Relaxed structures: Pm-3m ScPt(111) on P-3m1 Sm2O2S(0001)

3 cells of ScPt(111) on 4 of Sm2O2S(0001), with [11-2] along [11-20]; the film is strained by −3.2% and −3.2% in the plane and +3.2% along its normal. The learned potential PET-MAD placed the film on the substrate, for up to three pairs of terminations. DFT then relaxed up to 6 Å on each side of the interface, with the rest of the substrate held and the rest of the film rigid, and the same atoms of each slab alone.

The interface (24 O, 21 Pt, 12 S, 21 Sc and 24 Sm atoms), relaxed in r2SCAN+rVV10:
102
Lattice="7.7838 0 0 -3.8919 6.741 0 0 0 46.08" pbc="T T F"
O -0.001 2.246 6.787
O 3.891 2.246 6.787
O -1.946 5.616 6.787
O 1.945 5.616 6.787
Sm 1.945 1.122 7.342
Sm 5.837 1.122 7.342
Sm -0.001 4.492 7.342
Sm 3.891 4.492 7.342
S 3.889 0.001 9.192
S 7.781 0.001 9.192
S 1.944 3.371 9.192
S 5.835 3.371 9.192
Sm -0.004 2.245 11.038
Sm 3.888 2.245 11.038
Sm -1.95 5.616 11.038
Sm 1.942 5.616 11.038
O 1.946 1.123 11.574
O 5.838 1.123 11.574
O 0 4.494 11.574
O 3.892 4.494 11.574
O 0 2.247 13.309
O 3.892 2.247 13.309
O -1.946 5.617 13.309
O 1.946 5.617 13.309
Sm 1.946 1.123 13.912
Sm 5.838 1.123 13.912
Sm 0 4.494 13.912
Sm 3.892 4.494 13.912
S 0 0 15.801
S 3.892 0 15.801
S -1.946 3.37 15.801
S 1.946 3.37 15.801
Sm 0 2.247 17.691
Sm 3.892 2.247 17.691
Sm -1.946 5.617 17.691
Sm 1.946 5.617 17.691
O 1.946 1.123 18.294
O 5.838 1.123 18.294
O 0 4.494 18.294
O 3.892 4.494 18.294
O 0 2.247 20.029
O 3.892 2.247 20.029
O -1.946 5.617 20.029
O 1.946 5.617 20.029
Sm 1.946 1.121 20.627
Sm 5.836 1.125 20.627
Sm 0.002 4.495 20.627
Sm 3.892 4.494 20.63
S -0.011 0.025 22.486
S 1.93 3.348 22.485
S -1.918 3.368 22.485
S 3.892 0.001 22.592
Sm 0 2.248 24.25
Sm 4.049 2.292 24.462
Sm 1.908 5.461 24.459
Sm -2.061 5.732 24.463
O 3.894 4.495 24.653
O 6.075 0.945 25.12
O 1.983 1.421 25.118
O -0.272 4.379 25.118
Sc 6.248 0.735 27.138
Sc 2.076 1.676 27.136
Sc -0.533 4.334 27.137
Pt 4.563 2.962 27.295
Pt 2.24 4.68 27.289
Pt -2.892 5.84 27.294
Pt 3.889 0.002 28.32
Pt 0 2.25 28.939
Pt 3.9 4.498 29.416
Sc 1.229 4.638 29.745
Sc 1.461 0.003 29.751
Sc 5.111 2.113 29.751
Pt -1.305 4.458 30.947
Pt 6.53 0.006 30.951
Pt 2.574 2.282 30.954
Sc 3.897 0.003 31.788
Sc 0.005 2.252 31.77
Sc 3.9 4.498 31.939
Pt 1.304 0.006 32.806
Pt 5.196 2.253 32.806
Pt 1.304 4.5 32.806
Sc 6.494 0.006 33.784
Sc 2.602 2.253 33.784
Sc -1.29 4.5 33.784
Pt 3.898 0.007 34.764
Pt 0.006 2.254 34.764
Pt 3.898 4.501 34.764
Sc 1.304 0.006 35.676
Sc 5.195 2.253 35.676
Sc 1.304 4.5 35.676
Pt 6.49 0.007 36.701
Pt 2.598 2.254 36.701
Pt -1.294 4.501 36.701
Sc 3.896 0.008 37.653
Sc 0.004 2.255 37.653
Sc 3.896 4.502 37.653
Pt 1.299 0.009 38.529
Pt 5.191 2.256 38.529
Pt 1.299 4.503 38.529
Sc 6.488 0.01 39.502
Sc 2.596 2.257 39.502
Sc -1.296 4.504 39.502

The strained slab of Pm-3m ScPt(111) alone (21 Pt and 21 Sc atoms), relaxed in r2SCAN+rVV10:
42
Lattice="7.7838 0 0 -3.8919 6.741 0 0 0 25.6" pbc="T T F"
Pt 1.311 0.015 6.707
Pt 5.2 2.263 6.707
Pt 1.311 4.512 6.707
Sc 6.5 0.016 7.167
Sc 2.604 2.262 7.167
Sc -1.285 4.506 7.167
Pt 3.902 0.013 8.396
Pt 0.011 2.26 8.4
Pt 3.903 4.507 8.397
Sc 1.307 0.01 9.25
Sc 1.307 4.506 9.25
Sc 5.198 2.258 9.25
Pt 6.494 0.008 10.223
Pt 2.602 2.255 10.223
Pt -1.29 4.501 10.223
Sc 3.901 0.011 11.189
Sc 0.009 2.257 11.19
Sc 3.901 4.504 11.189
Pt 1.307 0.012 12.188
Pt 5.199 2.259 12.188
Pt 1.307 4.506 12.188
Sc 6.496 0.012 13.166
Sc 2.604 2.259 13.166
Sc -1.288 4.506 13.166
Pt 3.9 0.013 14.145
Pt 0.008 2.26 14.145
Pt 3.9 4.507 14.145
Sc 1.306 0.013 15.058
Sc 5.198 2.26 15.058
Sc 1.306 4.507 15.058
Pt 6.493 0.014 16.082
Pt 2.601 2.261 16.082
Pt -1.291 4.508 16.082
Sc 3.899 0.014 17.034
Sc 0.007 2.261 17.034
Sc 3.899 4.508 17.034
Pt 1.301 0.016 17.911
Pt 5.193 2.263 17.911
Pt 1.301 4.51 17.911
Sc 6.491 0.016 18.884
Sc 2.599 2.263 18.884
Sc -1.293 4.51 18.884

The interface (24 O, 21 Pt, 12 S, 21 Sc and 24 Sm atoms), relaxed in r2SCAN+rVV10:
102
Lattice="7.7838 0 0 -3.8919 6.741 0 0 0 46.08" pbc="T T F"
O -0.001 2.246 6.869
O 3.891 2.246 6.869
O -1.946 5.616 6.869
O 1.945 5.616 6.869
Sm 1.945 1.122 7.424
Sm 5.837 1.122 7.424
Sm -0.001 4.492 7.424
Sm 3.891 4.492 7.424
S 3.889 0.001 9.274
S 7.781 0.001 9.274
S 1.944 3.371 9.274
S 5.835 3.371 9.274
Sm -0.004 2.245 11.12
Sm 3.888 2.245 11.12
Sm -1.95 5.616 11.12
Sm 1.942 5.616 11.12
O 1.946 1.123 11.656
O 5.838 1.123 11.656
O 0 4.494 11.656
O 3.892 4.494 11.656
O 0 2.247 13.391
O 3.892 2.247 13.391
O -1.946 5.617 13.391
O 1.946 5.617 13.391
Sm 1.946 1.123 13.994
Sm 5.838 1.123 13.994
Sm 0 4.494 13.994
Sm 3.892 4.494 13.994
S 0 0 15.883
S 3.892 0 15.883
S -1.946 3.37 15.883
S 1.946 3.37 15.883
Sm 0 2.247 17.773
Sm 3.892 2.247 17.773
Sm -1.946 5.617 17.773
Sm 1.946 5.617 17.773
O 1.946 1.123 18.376
O 5.838 1.123 18.376
O 0 4.494 18.376
O 3.892 4.494 18.376
O 0 2.247 20.111
O 3.892 2.247 20.111
O -1.946 5.617 20.111
O 1.946 5.617 20.111
Sm 1.95 1.12 20.707
Sm 5.838 1.123 20.716
Sm -0.005 4.493 20.707
Sm 3.893 4.499 20.707
S -1.968 3.42 22.581
S 1.947 3.37 22.644
S -3.837 6.735 22.581
S -0.032 6.697 22.58
Sm 3.838 2.083 24.486
Sm -0.114 2.377 24.487
Sm -1.944 5.617 24.486
Sm 2.118 5.651 24.487
O 5.839 1.123 24.646
O 1.73 1.081 25.18
O 4.039 4.326 25.18
O 0.074 4.704 25.18
Pt 5.841 1.125 27.009
Sc 1.163 1.089 27.145
Sc 4.317 3.829 27.146
Sc 0.366 5.191 27.146
Pt 1.948 3.371 28.365
Pt -1.943 5.617 28.373
Sc 3.737 1.139 28.868
Sc -0.879 2.932 28.864
Sc 2.984 6.035 28.867
Pt 0.73 1.11 30.124
Pt 4.513 3.442 30.124
Pt 0.603 5.554 30.127
Sc 1.949 3.368 31.031
Sc -1.945 5.616 31.059
Sc 5.84 1.122 31.158
Pt 3.266 1.128 32.007
Pt -0.652 3.351 32.014
Pt 3.232 5.631 32.008
Sc 0.649 1.12 33
Sc 4.541 3.367 33
Sc 0.649 5.614 33
Pt 5.839 1.12 33.979
Pt 1.947 3.367 33.979
Pt -1.945 5.614 33.979
Sc 3.242 1.119 34.92
Sc -0.65 3.366 34.92
Sc 3.242 5.613 34.92
Pt 0.645 1.12 35.94
Pt 4.537 3.367 35.94
Pt 0.645 5.614 35.94
Sc 5.832 1.118 36.879
Sc 1.941 3.365 36.879
Sc -1.951 5.612 36.879
Pt 3.235 1.116 37.681
Pt -0.657 3.363 37.681
Pt 3.235 5.61 37.681
Sc 0.643 1.116 38.98
Sc 4.535 3.363 38.98
Sc 0.643 5.61 38.98
Pt 5.829 1.113 39.437
Pt 1.937 3.36 39.437
Pt -1.954 5.607 39.437

The strained slab of Pm-3m ScPt(111) alone (21 Pt and 21 Sc atoms), relaxed in r2SCAN+rVV10:
42
Lattice="7.7838 0 0 -3.8919 6.741 0 0 0 25.6" pbc="T T F"
Sc 0.669 1.125 6.656
Sc 4.561 3.372 6.656
Sc 0.669 5.619 6.656
Pt 5.859 1.126 7.656
Pt 1.967 3.373 7.656
Pt -1.925 5.62 7.656
Sc 3.264 1.125 8.524
Sc -0.628 3.372 8.524
Sc 3.264 5.619 8.524
Pt 0.669 1.124 9.446
Pt 4.561 3.371 9.445
Pt 0.669 5.618 9.446
Sc 5.857 1.122 10.5
Sc 1.966 3.369 10.5
Sc -1.927 5.616 10.5
Pt 3.261 1.119 11.399
Pt -0.63 3.366 11.399
Pt 3.261 5.614 11.4
Sc 0.669 1.122 12.448
Sc 4.561 3.369 12.448
Sc 0.669 5.616 12.448
Pt 5.858 1.122 13.427
Pt 1.966 3.369 13.427
Pt -1.926 5.616 13.427
Sc 3.261 1.12 14.368
Sc -0.631 3.368 14.368
Sc 3.261 5.614 14.368
Pt 0.664 1.122 15.388
Pt 4.556 3.369 15.388
Pt 0.664 5.616 15.388
Sc 5.852 1.119 16.327
Sc 1.96 3.366 16.327
Sc -1.932 5.614 16.327
Pt 3.254 1.118 17.129
Pt -0.638 3.365 17.129
Pt 3.254 5.612 17.129
Sc 0.662 1.117 18.427
Sc 4.554 3.364 18.427
Sc 0.662 5.611 18.427
Pt 5.849 1.115 18.885
Pt 1.957 3.362 18.885
Pt -1.935 5.609 18.885
